Relaxed crystal structures

Ti2NiGe2 (P63/mmc), relaxed in r2SCAN:
{"group": "P6_3/mmc", "cell": {"a": 4.07, "c": 10.618}, "sites": [["Ti", "2a", 0, 0, 0], ["Ti", "2c", "1/3", "2/3", 0.25], ["Ni", "2b", 0, 0, 0.25], ["Ge", "4f", "1/3", "2/3", 0.6191]]}

Ti2NiGe2 (C2/m), relaxed in r2SCAN:
{"group": "C2/m", "cell": {"a": 9.417, "b": 3.834, "c": 9.158, "beta": 116.83}, "sites": [["Ti", "4i", -0.0018, 0, 0.3271], ["Ti", "4i", 0.1789, 0, 0.1045], ["Ni", "4i", 0.2875, 0, 0.6613], ["Ge", "4i", 0.3503, 0, 0.4344], ["Ge", "4i", 0.4613, 0, 0.1167]]}

Ti2NiGe2 (I-42d), relaxed in r2SCAN:
{"group": "I-42d", "cell": {"a": 5.47, "c": 10.851}, "sites": [["Ni", "4a", 0, 0, 0], ["Ge", "8d", 0.2449, 0.25, 0.125], ["Ti", "8d", 0.718, 0.25, 0.125]]}

Ti2NiGe2 (Immm), relaxed in r2SCAN:
{"group": "Immm", "cell": {"a": 7.641, "b": 5.283, "c": 3.668}, "sites": [["Ti", "4f", 0.2031, 0.5, 0], ["Ni", "2a", 0, 0, 0], ["Ge", "4h", 0, 0.2681, 0.5]]}

TiNiGe (Pnma), no spin, relaxed in r2SCAN:
{"group": "Pnma", "cell": {"a": 6.23, "b": 3.723, "c": 7.093}, "sites": [["Ti", "4c", 0.0247, 0.25, 0.6874], ["Ni", "4c", 0.1374, 0.25, 0.0599], ["Ge", "4c", 0.7574, 0.25, 0.1205]]}

Ti2NiGe2 (P-4m2), relaxed in r2SCAN:
{"group": "P-4m2", "cell": {"a": 3.856, "c": 78.139}, "sites": [["Ni", "1a", 0, 0, 0], ["Ni", "2f", 0.5, 0.5, 0.0369], ["Ni", "2e", 0, 0, 0.0737], ["Ni", "2f", 0.5, 0.5, 0.1106], ["Ni", "2e", 0, 0, 0.1475], ["Ni", "2f", 0.5, 0.5, 0.1844], ["Ni", "2e", 0, 0, 0.2212], ["Ni", "2f", 0.5, 0.5, 0.2579], ["Ge", "2g", 0, 0.5, 0.0184], ["Ti", "2g", 0, 0.5, 0.9816], ["Ge", "2g", 0, 0.5, 0.9447], ["Ti", "2g", 0, 0.5, 0.0553], ["Ge", "2g", 0, 0.5, 0.0922], ["Ti", "2g", 0, 0.5, 0.9078], ["Ge", "2g", 0, 0.5, 0.8709], ["Ti", "2g", 0, 0.5, 0.1291], ["Ge", "2g", 0, 0.5, 0.1659], ["Ti", "2g", 0, 0.5, 0.8341], ["Ge", "2g", 0, 0.5, 0.7972], ["Ti", "2g", 0, 0.5, 0.2028], ["Ge", "2g", 0, 0.5, 0.2396], ["Ti", "2g", 0, 0.5, 0.7603], ["Ge", "2g", 0, 0.5, 0.7232], ["Ti", "2g", 0, 0.5, 0.2775], ["Ge", "2e", 0, 0, 0.3028], ["Ti", "2f", 0.5, 0.5, 0.3067], ["Ge", "2f", 0.5, 0.5, 0.3393], ["Ti", "2e", 0, 0, 0.3357], ["Ge", "2g", 0, 0.5, 0.3626], ["Ti", "2g", 0, 0.5, 0.6338], ["Ge", "2g", 0, 0.5, 0.6012], ["Ti", "2g", 0, 0.5, 0.3953], ["Ge", "2e", 0, 0, 0.4222], ["Ti", "2f", 0.5, 0.5, 0.4258], ["Ge", "2f", 0.5, 0.5, 0.4585], ["Ti", "2e", 0, 0, 0.4549], ["Ge", "2g", 0, 0.5, 0.4818], ["Ti", "2g", 0, 0.5, 0.5146]]}

Ti2NiGe2 (Pm), relaxed in r2SCAN:
{"group": "Pm", "cell": {"a": 6.811, "b": 3.861, "c": 46.921, "beta": 88.13}, "sites": [["Ti", "1a", 0.897, 0, 0.002], ["Ti", "1b", 0.5565, 0.5, 0.9724], ["Ti", "1a", 0.5098, 0, 0.0658], ["Ti", "1b", 0.0006, 0.5, 0.0621], ["Ti", "1a", 0.1596, 0, 0.1356], ["Ti", "1b", 0.6584, 0.5, 0.1348], ["Ti", "1a", 0.8111, 0, 0.2051], ["Ti", "1b", 0.3111, 0.5, 0.2052], ["Ti", "1a", 0.4631, 0, 0.2752], ["Ti", "1b", 0.9631, 0.5, 0.2752], ["Ti", "1a", 0.1151, 0, 0.3452], ["Ti", "1b", 0.6152, 0.5, 0.3452], ["Ti", "1a", 0.7673, 0, 0.4153], ["Ti", "1b", 0.2671, 0.5, 0.4152], ["Ti", "1a", 0.4168, 0, 0.4853], ["Ti", "1b", 0.9225, 0.5, 0.4856], ["Ti", "1a", 0.003, 0, 0.5649], ["Ti", "1b", 0.62, 0.5, 0.5512], ["Ti", "1a", 0.5071, 0, 0.5977], ["Ti", "1b", 0.1323, 0.5, 0.6273], ["Ti", "1b", 0.6283, 0.5, 0.6514], ["Ti", "1a", 0.9872, 0, 0.6813], ["Ti", "1a", 0.4826, 0, 0.7048], ["Ti", "1b", 0.109, 0.5, 0.7347], ["Ti", "1b", 0.6031, 0.5, 0.7585], ["Ti", "1a", 0.9644, 0, 0.7884], ["Ti", "1a", 0.4587, 0, 0.8122], ["Ti", "1b", 0.0844, 0.5, 0.8422], ["Ti", "1b", 0.5779, 0.5, 0.8656], ["Ti", "1a", 0.9425, 0, 0.8955], ["Ti", "1a", 0.434, 0, 0.9201], ["Ti", "1b", 1.0588, 0.5, 0.9505], ["Ni", "1a", 0.5075, 0, 0.0117], ["Ni", "1b", 0.2253, 0.5, 0.005], ["Ni", "1a", 0.1708, 0, 0.084], ["Ni", "1b", 0.6711, 0.5, 0.0824], ["Ni", "1a", 0.8221, 0, 0.1527], ["Ni", "1b", 0.3233, 0.5, 0.153], ["Ni", "1a", 0.4748, 0, 0.2229], ["Ni", "1b", 0.9746, 0.5, 0.2229], ["Ni", "1a", 0.1267, 0, 0.2929], ["Ni", "1b", 0.6268, 0.5, 0.293], ["Ni", "1a", 0.7789, 0, 0.363], ["Ni", "1b", 0.2787, 0.5, 0.3629], ["Ni", "1a", 0.4296, 0, 0.4328], ["Ni", "1b", 0.9322, 0.5, 0.4332], ["Ni", "1a", 0.087, 0, 0.5045], ["Ni", "1b", 0.5794, 0.5, 0.5011], ["Ge", "1a", 0.191, 0, 0.0343], ["Ge", "1b", 0.6758, 0.5, 0.0291], ["Ge", "1a", 0.8381, 0, 0.1004], ["Ge", "1b", 0.3325, 0.5, 0.1007], ["Ge", "1a", 0.4874, 0, 0.1708], ["Ge", "1b", -0.014, 0.5, 0.1707], ["Ge", "1a", 0.1387, 0, 0.2407], ["Ge", "1b", 0.6388, 0.5, 0.2408], ["Ge", "1a", 0.7908, 0, 0.3108], ["Ge", "1b", 0.2908, 0.5, 0.3108], ["Ge", "1a", 0.4427, 0, 0.3807], ["Ge", "1b", 0.943, 0.5, 0.3809], ["Ge", "1a", 0.0951, 0, 0.4513], ["Ge", "1b", 0.5947, 0.5, 0.4501], ["Ge", "1a", 0.7534, 0, 0.519], ["Ge", "1b", 0.2445, 0.5, 0.522], ["Ge", "1b", 0.2797, 0.5, 0.5757], ["Ge", "1b", 0.7948, 0.5, 0.596], ["Ge", "1a", 0.864, 0, 0.6302], ["Ge", "1a", 0.3586, 0, 0.6484], ["Ge", "1b", 0.2558, 0.5, 0.6834], ["Ge", "1b", 0.7519, 0.5, 0.7024], ["Ge", "1a", 0.8394, 0, 0.7373], ["Ge", "1a", 0.335, 0, 0.756], ["Ge", "1b", 0.2325, 0.5, 0.791], ["Ge", "1b", 0.7285, 0.5, 0.8096], ["Ge", "1a", 0.8146, 0, 0.8446], ["Ge", "1a", 0.3102, 0, 0.8636], ["Ge", "1b", 0.2074, 0.5, 0.899], ["Ge", "1b", 0.7043, 0.5, 0.9163], ["Ge", "1a", 0.7905, 0, 0.9508], ["Ge", "1a", 0.2762, 0, 0.973]]}

Ti2NiGe2 (P21/m), relaxed in r2SCAN:
{"group": "P2_1/m", "cell": {"a": 6.376, "b": 3.723, "c": 6.681, "beta": 111.83}, "sites": [["Ti", "2e", 0.8782, 0.25, 0.0958], ["Ti", "2e", 0.4537, 0.25, 0.3103], ["Ni", "2e", 0.8504, 0.75, 0.4621], ["Ge", "2e", 0.5997, 0.75, 0.1186], ["Ge", "2e", 0.1664, 0.75, 0.3278]]}

Ti2NiGe2 (Pmc21), relaxed in r2SCAN:
{"group": "Pmc2_1", "cell": {"a": 3.738, "b": 48.854, "c": 6.399}, "sites": [["Ti", "2a", 0, 0.0125, 0.6727], ["Ti", "2b", 0.5, 0.0403, 0.3291], ["Ti", "2b", 0.5, 0.0656, 0.8298], ["Ti", "2a", 0, 0.0935, 0.1718], ["Ti", "2a", 0, 0.1179, 0.6739], ["Ti", "2b", 0.5, 0.1458, 0.3292], ["Ti", "2b", 0.5, 0.1737, 0.8365], ["Ti", "2a", 0, 0.201, 0.1648], ["Ti", "2a", 0, 0.2229, 0.6732], ["Ti", "2b", 0.5, 0.2747, 0.7203], ["Ti", "2b", 0.5, 0.2938, 0.2121], ["Ti", "2a", 0, 0.3474, 0.171], ["Ti", "2a", 0, 0.3652, 0.6713], ["Ti", "2b", 0.5, 0.4193, 0.7143], ["Ti", "2b", 0.5, 0.437, 0.2142], ["Ti", "2a", 0, 0.4912, 0.1712], ["Ge", "2b", 0.5, 0.01, 0.9494], ["Ge", "2a", 0, 0.0431, 0.0527], ["Ge", "2a", 0, 0.0627, 0.5527], ["Ge", "2b", 0.5, 0.0957, 0.4491], ["Ge", "2b", 0.5, 0.1163, 0.9498], ["Ge", "2a", 0, 0.1496, 0.0535], ["Ge", "2a", 0, 0.1677, 0.5579], ["Ge", "2b", 0.5, 0.1989, 0.4505], ["Ge", "2b", 0.5, 0.2285, 0.9551], ["Ge", "2a", 0, 0.2665, 0.4332], ["Ge", "2a", 0, 0.3029, 0.9335], ["Ge", "2b", 0.5, 0.3377, 0.4513], ["Ge", "2b", 0.5, 0.375, 0.9505], ["Ge", "2a", 0, 0.4094, 0.4348], ["Ge", "2a", 0, 0.4469, 0.9349], ["Ge", "2b", 0.5, 0.4813, 0.4505], ["Ni", "2b", 0.5, 0.2421, 0.3206], ["Ni", "2a", 0, 0.2564, 0.0526], ["Ni", "2a", 0, 0.3119, 0.5591], ["Ni", "2b", 0.5, 0.3288, 0.8271], ["Ni", "2b", 0.5, 0.3837, 0.3263], ["Ni", "2a", 0, 0.4008, 0.0589], ["Ni", "2a", 0, 0.4555, 0.559], ["Ni", "2b", 0.5, 0.4726, 0.8264]]}

Ti2NiGe2 (Pmn21), relaxed in r2SCAN:
{"group": "Pmn2_1", "cell": {"a": 3.908, "b": 58.16, "c": 5.425}, "sites": [["Ge", "2a", 0, 0.0174, 0.0004], ["Ge", "2a", 0, 0.9479, 0.0004], ["Ge", "2a", 0, 0.0869, 0.0004], ["Ge", "2a", 0, 0.8784, 0.0004], ["Ge", "2a", 0, 0.1564, 0.0006], ["Ge", "2a", 0, 0.809, 0], ["Ge", "2a", 0, 0.2262, 0.0035], ["Ge", "2a", 0, 0.7414, 0.0132], ["Ge", "2a", 0, 0.2991, -0.1217], ["Ge", "2a", 0, 0.6874, 0.6786], ["Ge", "2a", 0, 0.3565, 0.6899], ["Ge", "2a", 0, 0.6319, 0.8702], ["Ge", "2a", 0, 0.4116, 0.8713], ["Ge", "2a", 0, 0.5768, 0.6877], ["Ge", "2a", 0, 0.4667, 0.6882], ["Ge", "2a", 0, 0.5218, 0.872], ["Ti", "2a", 0, 0.0174, 0.5041], ["Ti", "2a", 0, 0.9479, 0.5041], ["Ti", "2a", 0, 0.0869, 0.5041], ["Ti", "2a", 0, 0.8784, 0.5041], ["Ti", "2a", 0, 0.1564, 0.5044], ["Ti", "2a", 0, 0.8088, 0.5041], ["Ti", "2a", 0, 0.2256, 0.505], ["Ti", "2a", 0, 0.7361, 0.5297], ["Ti", "2a", 0, 0.2899, 0.4034], ["Ti", "2a", 0, 0.6735, 0.1527], ["Ti", "2a", 0, 0.3434, 0.1658], ["Ti", "2a", 0, 0.6188, 0.3948], ["Ti", "2a", 0, 0.3986, 0.3959], ["Ti", "2a", 0, 0.5638, 0.1638], ["Ti", "2a", 0, 0.4537, 0.1635], ["Ti", "2a", 0, 0.5088, 0.3961], ["Ni", "2a", 0, 0.9826, 0.7529], ["Ni", "2a", 0, 0.0521, 0.7529], ["Ni", "2a", 0, 0.9131, 0.7529], ["Ni", "2a", 0, 0.1216, 0.7529], ["Ni", "2a", 0, 0.8437, 0.753], ["Ni", "2a", 0, 0.1912, 0.7535], ["Ni", "2a", 0, 0.7744, 0.7516], ["Ni", "2a", 0, 0.2601, 0.7609]]}

Ti2NiGe2 (P21/m), relaxed in r2SCAN:
{"group": "P2_1/m", "cell": {"a": 9.326, "b": 3.768, "c": 9.314, "beta": 115.96}, "sites": [["Ti", "2e", 0.0956, 0.25, 0.4262], ["Ti", "2e", 0.315, 0.25, 0.2466], ["Ti", "2e", 0.6654, 0.25, 0.2441], ["Ti", "2e", 0.8814, 0.25, 0.0671], ["Ni", "2e", 0.3511, 0.25, 0.9675], ["Ni", "2e", 0.4611, 0.25, 0.5868], ["Ge", "2e", 0.1277, 0.25, 0.7156], ["Ge", "2e", 0.5604, 0.25, 0.8725], ["Ge", "2e", 0.6839, 0.25, 0.5295], ["Ge", "2e", 0.9045, 0.25, 0.8047]]}
